Relaxed structures from a DFT study of SrCp2 adsorbed on hydroxylated α-Al2O3(0001), with 15.3 bridging OH per nm²

They can include metastable forms and reference structures, such as a clean host or a free molecule. Learned potentials proposed many of the starting structures, and made any amorphous part.

The free adsorbate (C10H10Sr), relaxed in r2SCAN+rVV10:
21
C10H10Sr
Sr -0.602 -0.087 -0.057
C -0.004 0.253 -2.753
C 1.129 0.735 -2.059
C 0.759 1.925 -1.392
C -0.603 2.179 -1.674
C -1.075 1.145 -2.514
H -0.033 -0.617 -3.395
H 2.115 0.292 -2.067
H 1.414 2.552 -0.802
H -1.169 3.041 -1.346
H -2.065 1.08 -2.947
C -0.472 -2.265 1.675
C -1.149 -1.265 2.411
C -0.226 -0.231 2.694
C 1.02 -0.592 2.132
C 0.868 -1.849 1.502
H -0.892 -3.207 1.349
H -2.176 -1.31 2.75
H -0.425 0.656 3.279
H 1.937 -0.024 2.201
H 1.65 -2.411 1.011

A slab (Al49C10H31O84Sr), relaxed in r2SCAN+rVV10 with the first 35 atoms held:
175
Lattice="12.5758 0 0 -6.2879 10.891 0 0 0 28" pbc="T T F"
Al 0.001 0 5
Al 8.085 1.556 5
Al 3.594 3.112 5
Al -0.897 4.668 5
Al 7.187 6.224 5
Al 2.696 7.78 5
Al -1.796 9.335 5
O 11.002 0.59 5.137
O 1.299 1.069 5.137
O 3.871 1.453 5.137
O 6.511 2.146 5.137
O 9.383 2.625 5.137
O -0.621 3.009 5.137
O 2.019 3.702 5.137
O 4.892 4.181 5.137
O 7.464 4.565 5.137
O -2.472 5.258 5.137
O 0.401 5.737 5.137
O 2.972 6.121 5.137
O 5.612 6.814 5.137
O -4.091 7.293 5.137
O -1.519 7.677 5.137
O 1.121 8.369 5.137
O 3.994 8.848 5.137
O 6.565 9.233 5.137
O -3.37 9.925 5.137
O -0.498 10.404 5.137
O 2.074 10.789 5.137
Al 5.391 1.038 6.002
Al 0.899 2.594 6.002
Al 8.984 4.149 6.002
Al 4.492 5.705 6.002
Al 0.001 7.261 6.002
Al -4.49 8.817 6.002
Al 3.594 10.373 6.002
Al 2.696 0.52 6.28
Al 10.781 2.076 6.28
Al 6.289 3.632 6.282
Al 1.798 5.187 6.28
Al -2.694 6.742 6.28
Al 5.391 8.299 6.282
Al 0.898 9.853 6.279
O 4.276 0.068 7.273
O 6.791 0.558 7.276
O 9.598 0.932 7.283
O -0.217 1.621 7.281
O 2.299 2.118 7.276
O 5.11 2.491 7.276
O 7.872 3.177 7.284
O 10.382 3.668 7.28
O 0.615 4.045 7.277
O 3.38 4.736 7.279
O 5.892 5.231 7.28
O 8.7 5.599 7.281
O -1.115 6.286 7.279
O 1.397 6.782 7.273
O 4.21 7.161 7.282
O 6.97 7.846 7.284
O -3.095 8.336 7.273
O -0.286 8.71 7.274
O 2.479 9.402 7.28
O 4.993 9.896 7.281
O -4.779 10.267 7.278
Al 8.083 1.553 8.149
Al 2.691 7.776 8.147
Al -1.799 9.334 8.142
Al 0.001 0.002 8.15
Al 3.599 3.117 8.152
Al -0.896 4.666 8.152
Al 7.189 6.223 8.154
Al 5.388 1.041 8.606
Al 0.906 2.6 8.608
Al 8.982 4.146 8.615
Al 4.492 5.713 8.618
Al -0.008 7.257 8.611
Al -4.494 8.816 8.61
Al 3.59 10.376 8.608
O -3.184 9.817 9.445
O -0.689 10.293 9.445
O 8.359 0.115 9.473
O 11.188 0.474 9.48
O 1.122 0.964 9.454
O 3.875 1.687 9.453
O 6.7 2.034 9.461
O 9.207 2.509 9.479
O -0.615 3.233 9.46
O 2.207 3.597 9.464
O 4.713 4.082 9.467
O 7.462 4.785 9.469
O -2.288 5.138 9.469
O 0.213 5.631 9.466
O 2.966 6.351 9.453
O 5.801 6.712 9.48
O 8.295 7.185 9.471
O -1.531 7.895 9.456
O 1.301 8.256 9.455
O 3.805 8.762 9.477
O 6.563 9.453 9.48
Al 2.717 0.529 10.38
Al 10.805 2.075 10.374
Al 6.293 3.625 10.398
Al 1.8 5.191 10.397
Al -2.692 6.734 10.394
Al 5.383 8.313 10.406
Al 0.863 9.838 10.375
Al 0.042 0.027 10.722
Al 8.066 1.562 10.714
Al 3.575 3.139 10.726
Al -0.918 4.687 10.727
Al 7.165 6.237 10.726
Al 2.673 7.804 10.712
Al -1.835 9.349 10.707
O 4.222 7.367 11.54
O -4.723 10.442 11.54
O 6.912 0.448 11.577
H 4.851 0.603 11.611
O 9.612 1.033 11.613
O -0.413 1.541 11.612
O 2.445 2.008 11.591
O 5.118 2.664 11.565
O 7.677 3.078 11.629
O 10.534 3.531 11.609
O 0.621 4.217 11.574
O 3.175 4.663 11.618
O 6.042 5.118 11.615
H 3.927 5.278 11.639
O 8.705 5.761 11.569
O -1.334 6.203 11.625
O 1.553 6.677 11.604
O -2.978 8.229 11.575
H 7.597 8.358 11.557
O -0.31 8.865 11.551
O 2.192 9.303 11.626
O -2.197 10.889 11.581
H 0.336 2.161 11.661
H 8.419 3.705 11.653
H -0.592 6.829 11.666
O 6.805 7.79 11.652
O 5.241 9.808 11.707
H 2.784 10.054 11.731
H 4.433 10.337 11.769
H -1.639 3.271 12.441
H 7.153 0.217 12.475
H 9.714 1.427 12.483
H 2.756 1.733 12.457
H 5.272 2.878 12.485
H 0.795 4.463 12.483
H 6.383 4.853 12.472
H 8.909 5.965 12.481
H 1.897 6.433 12.468
H 4.29 7.5 12.495
H -2.717 8.029 12.477
H -0.122 9.056 12.47
H -4.509 10.56 12.474
H -2.96 10.157 13.538
H 2.722 8.285 13.706
H 4.12 5.962 13.913
Sr 6.223 8.861 14.013
C 3.467 8.037 14.45
C -3.644 9.986 14.359
H 1.58 1.054 14.546
C 4.21 6.833 14.552
C 1.747 0.044 14.904
H -3.076 7.945 15.062
C -3.697 8.827 15.168
C 3.818 8.855 15.548
C 5.014 6.917 15.713
H 3.394 9.824 15.778
H 5.67 6.144 16.09
C -5.133 10.365 16.055
C -4.603 9.07 16.221
C 4.758 8.157 16.331
H -5.848 10.847 16.707
H 7.732 8.383 17.019
H 5.208 8.514 17.246

A slab (Al49C10H31O84Sr), relaxed in r2SCAN+rVV10 with the first 35 atoms held:
175
Lattice="12.5758 0 0 -6.2879 10.891 0 0 0 28" pbc="T T F"
Al 0.001 0 5
Al 8.085 1.556 5
Al 3.594 3.112 5
Al -0.897 4.668 5
Al 7.187 6.224 5
Al 2.696 7.78 5
Al -1.796 9.335 5
O 11.002 0.59 5.137
O 1.299 1.069 5.137
O 3.871 1.453 5.137
O 6.511 2.146 5.137
O 9.383 2.625 5.137
O -0.621 3.009 5.137
O 2.019 3.702 5.137
O 4.892 4.181 5.137
O 7.464 4.565 5.137
O -2.472 5.258 5.137
O 0.401 5.737 5.137
O 2.972 6.121 5.137
O 5.612 6.814 5.137
O -4.091 7.293 5.137
O -1.519 7.677 5.137
O 1.121 8.369 5.137
O 3.994 8.848 5.137
O 6.565 9.233 5.137
O -3.37 9.925 5.137
O -0.498 10.404 5.137
O 2.074 10.789 5.137
Al 5.391 1.038 6.002
Al 0.899 2.594 6.002
Al 8.984 4.149 6.002
Al 4.492 5.705 6.002
Al 0.001 7.261 6.002
Al -4.49 8.817 6.002
Al 3.594 10.373 6.002
Al 2.696 0.519 6.282
Al 10.779 2.074 6.283
Al 6.291 3.631 6.282
Al 1.797 5.188 6.282
Al -2.695 6.743 6.28
Al 5.39 8.299 6.283
Al 0.899 9.854 6.282
O 4.275 0.067 7.28
O 6.789 0.559 7.276
O 9.599 0.932 7.28
O -0.215 1.623 7.285
O 2.297 2.122 7.286
O 5.107 2.49 7.279
O 7.87 3.176 7.28
O 10.385 3.668 7.277
O 0.617 4.044 7.285
O 3.372 4.731 7.285
O 5.888 5.226 7.279
O 8.698 5.6 7.276
O -1.113 6.289 7.278
O 1.4 6.781 7.279
O 4.206 7.155 7.281
O 6.969 7.846 7.281
O -3.093 8.338 7.274
O -0.283 8.711 7.275
O 2.481 9.401 7.28
O 4.993 9.895 7.28
O -4.776 10.272 7.279
Al 3.6 3.113 8.147
Al -0.9 4.668 8.145
Al -1.795 9.332 8.147
Al 0 0 8.155
Al 8.087 1.553 8.154
Al 7.187 6.221 8.154
Al 2.695 7.78 8.154
Al 5.392 1.036 8.611
Al 0.896 2.599 8.616
Al 8.978 4.146 8.61
Al 4.49 5.711 8.615
Al 0.001 7.262 8.611
Al -4.497 8.815 8.61
Al 3.592 10.373 8.616
O 8.36 0.12 9.466
O 11.189 0.48 9.473
O 1.115 0.975 9.476
O 3.858 1.679 9.457
O 6.699 2.035 9.46
O 9.199 2.518 9.466
O -0.617 3.23 9.478
O 2.189 3.591 9.52
O 4.699 4.078 9.466
O 7.461 4.79 9.461
O -2.289 5.142 9.454
O 0.216 5.625 9.463
O 2.973 6.336 9.474
O 5.797 6.703 9.47
O 8.297 7.186 9.461
O -1.524 7.899 9.455
O 1.31 8.261 9.458
O 3.812 8.742 9.468
O 6.567 9.462 9.468
O -3.19 9.81 9.457
O -0.683 10.295 9.46
Al 2.694 0.509 10.369
Al 10.773 2.071 10.4
Al 6.302 3.635 10.393
Al 1.79 5.201 10.41
Al -2.701 6.738 10.381
Al 5.397 8.299 10.4
Al 0.9 9.85 10.393
Al 12.557 0.021 10.731
Al 8.06 1.574 10.726
Al 3.596 3.122 10.71
Al -0.924 4.679 10.703
Al 7.164 6.245 10.731
Al 2.684 7.806 10.725
Al -1.82 9.345 10.715
O 5.139 2.665 11.527
O 6.925 0.446 11.603
H 4.852 0.581 11.583
O 9.601 1.1 11.573
O -0.426 1.543 11.639
O 7.668 3.099 11.623
O -2.05 3.563 11.605
O 6.034 5.117 11.606
O 8.708 5.767 11.562
O -1.322 6.219 11.585
O 1.545 6.68 11.57
H -0.589 6.86 11.578
O 4.22 7.322 11.572
O 6.77 7.77 11.626
O -2.956 8.228 11.595
O -0.281 8.874 11.562
O 2.268 9.321 11.627
O 5.144 9.783 11.612
O -4.759 10.467 11.576
O -2.211 10.883 11.583
O 2.513 2.016 11.711
H 0.314 2.166 11.659
H 8.425 3.709 11.654
O 0.6 4.271 11.678
O 3.193 4.637 11.682
H 3.939 5.268 11.681
H 7.528 8.378 11.659
H 3.014 9.943 11.665
H 3.043 1.554 12.386
H 7.269 0.179 12.458
H 9.76 1.34 12.486
H 5.291 2.754 12.47
H -1.686 3.315 12.459
H 0.488 4.841 12.465
H 6.382 4.824 12.452
H 8.881 5.993 12.476
H 1.752 6.492 12.493
H 4.376 7.549 12.489
H -2.613 7.975 12.455
H -0.112 9.07 12.484
H 5.507 9.511 12.458
H -4.604 10.749 12.479
H 5.108 1.145 13.595
H -0.311 6.191 13.601
Sr 2.311 3.605 13.925
H 2.809 0.031 14.336
H 2.088 7.223 14.307
C 4.445 1.538 14.351
C 0.36 5.801 14.354
C 1.613 6.347 14.735
C 3.229 0.938 14.753
C 4.719 2.606 15.237
H 5.609 3.223 15.236
H -0.877 4.198 15.289
C 0.04 4.773 15.274
C 2.763 1.626 15.897
C 2.053 5.66 15.886
C 3.686 2.648 16.197
C 1.079 4.697 16.222
H 2.963 5.859 16.434
H 1.876 1.386 16.467
H 3.617 3.342 17.021
H 1.123 4.017 17.059

A slab (Al49C10H31O84Sr), relaxed in r2SCAN+rVV10 with the first 35 atoms held:
175
Lattice="12.5758 0 0 -6.2879 10.891 0 0 0 28" pbc="T T F"
Al 0.001 0 5
Al 8.085 1.556 5
Al 3.594 3.112 5
Al -0.897 4.668 5
Al 7.187 6.224 5
Al 2.696 7.78 5
Al -1.796 9.335 5
O 11.002 0.59 5.137
O 1.299 1.069 5.137
O 3.871 1.453 5.137
O 6.511 2.146 5.137
O 9.383 2.625 5.137
O -0.621 3.009 5.137
O 2.019 3.702 5.137
O 4.892 4.181 5.137
O 7.464 4.565 5.137
O -2.472 5.258 5.137
O 0.401 5.737 5.137
O 2.972 6.121 5.137
O 5.612 6.814 5.137
O -4.091 7.293 5.137
O -1.519 7.677 5.137
O 1.121 8.369 5.137
O 3.994 8.848 5.137
O 6.565 9.233 5.137
O -3.37 9.925 5.137
O -0.498 10.404 5.137
O 2.074 10.789 5.137
Al 5.391 1.038 6.002
Al 0.899 2.594 6.002
Al 8.984 4.149 6.002
Al 4.492 5.705 6.002
Al 0.001 7.261 6.002
Al -4.49 8.817 6.002
Al 3.594 10.373 6.002
Al 2.695 0.517 6.281
Al 10.78 2.073 6.281
Al 6.29 3.634 6.279
Al 1.797 5.189 6.279
Al -2.694 6.743 6.281
Al 5.391 8.299 6.284
Al 0.898 9.852 6.282
O 4.276 0.066 7.282
O 6.787 0.56 7.279
O 9.595 0.93 7.28
O -0.214 1.619 7.284
O 2.299 2.112 7.278
O 5.105 2.489 7.276
O 7.867 3.179 7.278
O 10.383 3.668 7.275
O 0.616 4.04 7.28
O 3.378 4.736 7.274
O 5.893 5.232 7.277
O 8.703 5.601 7.276
O -1.111 6.286 7.28
O 1.401 6.781 7.28
O 4.207 7.158 7.281
O 6.972 7.849 7.283
O -3.092 8.339 7.276
O -0.284 8.711 7.279
O 2.476 9.401 7.285
O 4.99 9.893 7.281
O -4.777 10.272 7.283
Al 8.083 1.558 8.147
Al 3.595 3.116 8.128
Al -0.898 4.662 8.149
Al 7.194 6.227 8.156
Al 2.695 7.779 8.161
Al -1.797 9.332 8.151
Al 6.284 10.887 8.159
Al 5.39 1.032 8.609
Al 0.896 2.592 8.608
Al 8.985 4.153 8.607
Al 4.5 5.72 8.609
Al -0.001 7.254 8.614
Al -4.495 8.82 8.618
Al 3.582 10.37 8.619
O 4.723 4.081 9.45
O 8.34 0.122 9.47
O 11.181 0.477 9.47
O 1.113 0.983 9.492
O 3.876 1.666 9.471
O 6.682 2.046 9.47
O 9.192 2.514 9.45
O -0.625 3.216 9.468
O 2.222 3.588 9.457
O 7.473 4.804 9.452
O -2.277 5.137 9.459
O 0.226 5.613 9.464
O 2.978 6.339 9.466
O 5.802 6.713 9.47
O 8.308 7.189 9.467
O -1.522 7.89 9.463
O 1.301 8.25 9.471
O 3.8 8.743 9.475
O 6.567 9.468 9.474
O -3.194 9.812 9.468
O -0.69 10.293 9.467
Al 2.696 0.521 10.415
Al 10.749 2.059 10.39
Al 6.314 3.677 10.387
Al 1.817 5.178 10.376
Al -2.682 6.719 10.397
Al 5.388 8.305 10.405
Al 0.884 9.849 10.393
Al 12.554 0.028 10.738
Al 8.052 1.585 10.71
Al 3.651 3.11 10.666
Al -0.896 4.662 10.715
Al 7.181 6.271 10.736
Al 2.663 7.798 10.743
Al -1.837 9.324 10.717
O 6.86 0.508 11.612
O 9.561 1.09 11.563
H 1.708 2.573 11.607
O 5.14 2.801 11.641
O 7.684 3.123 11.584
O 10.52 3.559 11.583
H 8.441 3.732 11.617
O 0.662 4.124 11.562
O 3.224 4.63 11.616
O 6.048 5.15 11.597
H 3.95 5.283 11.608
O 8.718 5.759 11.564
O -1.292 6.18 11.618
O 1.549 6.629 11.593
H -0.544 6.8 11.642
O 4.209 7.328 11.574
O 6.768 7.786 11.629
O -2.948 8.196 11.603
O -0.286 8.893 11.567
O 2.238 9.332 11.625
O 5.131 9.787 11.606
O -4.771 10.492 11.601
O -2.253 10.839 11.615
H 4.858 0.442 11.692
O -0.509 1.513 11.661
O 2.53 2.059 11.678
H 7.513 8.408 11.672
H 2.989 9.949 11.667
H 0.075 2.265 11.799
H 5.574 1.992 11.934
H 6.364 4.789 12.43
H 7.171 0.272 12.493
H 9.747 1.294 12.48
H -1.817 3.351 12.489
H 0.801 4.423 12.484
H 8.886 5.973 12.482
H 1.818 6.361 12.48
H 4.376 7.521 12.496
H -2.61 7.961 12.47
H -0.095 9.053 12.491
H 5.477 9.527 12.463
H -4.575 10.806 12.486
H 0.206 5.592 13.718
H 5.227 0.241 13.831
H 6.896 2.385 13.756
Sr 3.539 3.26 13.933
C 0.921 5.096 14.366
C 5.264 1.064 14.53
C 6.136 2.177 14.498
H -0.065 3.133 14.773
H 2.374 6.733 14.805
C 0.733 3.834 14.983
C 2.027 5.723 14.99
C 5.835 2.993 15.613
C 4.437 1.19 15.672
H 6.353 3.901 15.894
H 3.691 0.477 15.998
C 1.699 3.699 15.999
C 2.499 4.864 16.002
C 4.796 2.375 16.341
H 1.801 2.857 16.669
H 3.315 5.072 16.68
H 4.361 2.742 17.259

A slab (Al49H21O84), relaxed in r2SCAN+rVV10 with the first 35 atoms held:
154
Lattice="12.5758 0 0 -6.2879 10.891 0 0 0 24" pbc="T T F"
Al 0.001 0 5
Al 8.085 1.556 5
Al 3.594 3.112 5
Al -0.897 4.668 5
Al 7.187 6.224 5
Al 2.696 7.78 5
Al -1.796 9.335 5
O 11.002 0.59 5.137
O 1.299 1.069 5.137
O 3.871 1.453 5.137
O 6.511 2.146 5.137
O 9.383 2.625 5.137
O -0.621 3.009 5.137
O 2.019 3.702 5.137
O 4.892 4.181 5.137
O 7.464 4.565 5.137
O -2.472 5.258 5.137
O 0.401 5.737 5.137
O 2.972 6.121 5.137
O 5.612 6.814 5.137
O -4.091 7.293 5.137
O -1.519 7.677 5.137
O 1.121 8.369 5.137
O 3.994 8.848 5.137
O 6.565 9.233 5.137
O -3.37 9.925 5.137
O -0.498 10.404 5.137
O 2.074 10.789 5.137
Al 5.391 1.038 6.002
Al 0.899 2.594 6.002
Al 8.984 4.149 6.002
Al 4.492 5.705 6.002
Al 0.001 7.261 6.002
Al -4.49 8.817 6.002
Al 3.594 10.373 6.002
Al 2.695 0.519 6.28
Al 10.781 2.075 6.28
Al 6.289 3.632 6.281
Al 1.798 5.188 6.281
Al -2.695 6.742 6.281
Al 5.39 8.298 6.282
Al 0.898 9.853 6.28
O 4.275 0.067 7.278
O 6.789 0.557 7.279
O 9.595 0.932 7.281
O -0.214 1.621 7.28
O 2.3 2.118 7.278
O 5.109 2.49 7.278
O 7.871 3.175 7.283
O 10.382 3.668 7.28
O 0.616 4.045 7.277
O 3.378 4.737 7.282
O 5.891 5.228 7.278
O 8.699 5.598 7.279
O -1.115 6.287 7.28
O 1.398 6.782 7.28
O 4.206 7.16 7.281
O 6.969 7.845 7.279
O -3.093 8.338 7.275
O -0.285 8.711 7.278
O 2.477 9.402 7.282
O 4.99 9.895 7.279
O -4.775 10.268 7.276
Al 8.083 1.552 8.148
Al -0.895 4.665 8.149
Al -1.799 9.333 8.148
Al 3.599 3.116 8.152
Al 7.187 6.223 8.152
Al 2.693 7.779 8.155
Al -6.285 10.889 8.151
Al 5.386 1.04 8.608
Al 0.906 2.595 8.609
Al 8.979 4.148 8.613
Al 4.492 5.713 8.617
Al -0.008 7.259 8.612
Al -4.496 8.816 8.613
Al 3.592 10.372 8.608
O 8.358 0.112 9.477
O 11.187 0.483 9.461
O 1.123 0.965 9.462
O 3.874 1.683 9.463
O 6.698 2.034 9.464
O 9.203 2.51 9.476
O -0.616 3.234 9.457
O 2.206 3.596 9.469
O 4.708 4.079 9.466
O 7.462 4.785 9.464
O -2.289 5.137 9.47
O 0.212 5.632 9.468
O 2.974 6.352 9.473
O 5.79 6.708 9.472
O 8.3 7.183 9.459
O -1.529 7.895 9.46
O 1.299 8.255 9.467
O 3.796 8.755 9.479
O 6.566 9.457 9.462
O -3.187 9.815 9.461
O -0.695 10.297 9.458
Al 2.711 0.528 10.389
Al 10.804 2.07 10.362
Al 6.293 3.63 10.392
Al 1.797 5.191 10.391
Al -2.7 6.735 10.387
Al 5.386 8.315 10.42
Al 0.863 9.839 10.376
Al 0.026 0.007 10.724
Al 8.064 1.566 10.713
Al 3.575 3.142 10.724
Al -0.924 4.684 10.722
Al 7.159 6.253 10.721
Al 2.673 7.809 10.729
Al -1.843 9.35 10.721
O -4.728 10.433 11.55
O 6.912 0.449 11.585
H 4.842 0.594 11.634
O 9.608 1.036 11.605
O -0.414 1.537 11.607
O 2.448 2.009 11.604
H 0.336 2.155 11.643
O 5.115 2.662 11.571
O 7.676 3.08 11.633
O 10.536 3.525 11.61
O 0.618 4.212 11.57
O 3.17 4.662 11.631
O 6.04 5.109 11.604
O 8.7 5.758 11.567
O -1.33 6.2 11.63
O 1.545 6.671 11.611
O 4.202 7.37 11.607
O 6.756 7.766 11.613
O -2.957 8.214 11.609
O -0.309 8.866 11.557
O 5.208 9.795 11.64
O -2.209 10.883 11.622
H 8.415 3.711 11.654
H 3.92 5.28 11.667
H -0.577 6.815 11.65
H 7.486 8.401 11.68
O 2.189 9.304 11.654
H 2.787 10.054 11.73
H 4.41 10.329 11.716
H 2.821 1.717 12.439
H -1.61 3.247 12.423
H 1.95 6.395 12.437
H -2.558 7.934 12.436
H 7.195 0.207 12.468
H 9.734 1.433 12.469
H 5.272 2.934 12.475
H 0.785 4.476 12.474
H 6.413 4.857 12.451
H 8.859 6.032 12.469
H 4.409 7.76 12.459
H -0.107 9.085 12.465
H -4.605 10.611 12.481

The free adsorbate (C10H10Sr), relaxed in r2SCAN+rVV10:
21
C10H10Sr
Sr -0.005 0.021 -0.591
C 2.153 0.505 1.076
C 1.568 1.775 0.869
C 1.792 2.145 -0.477
C 2.514 1.102 -1.102
C 2.738 0.089 -0.141
H 2.181 -0.037 2.012
H 1.073 2.375 1.62
H 1.506 3.083 -0.933
H 2.883 1.107 -2.119
H 3.302 -0.821 -0.297
C -1.978 -1.925 -0.878
C -2.669 -0.696 -0.996
C -2.646 -0.06 0.267
C -1.941 -0.895 1.164
C -1.529 -2.047 0.457
H -1.864 -2.667 -1.658
H -3.175 -0.334 -1.881
H -3.124 0.878 0.515
H -1.778 -0.703 2.215
H -1.001 -2.893 0.875
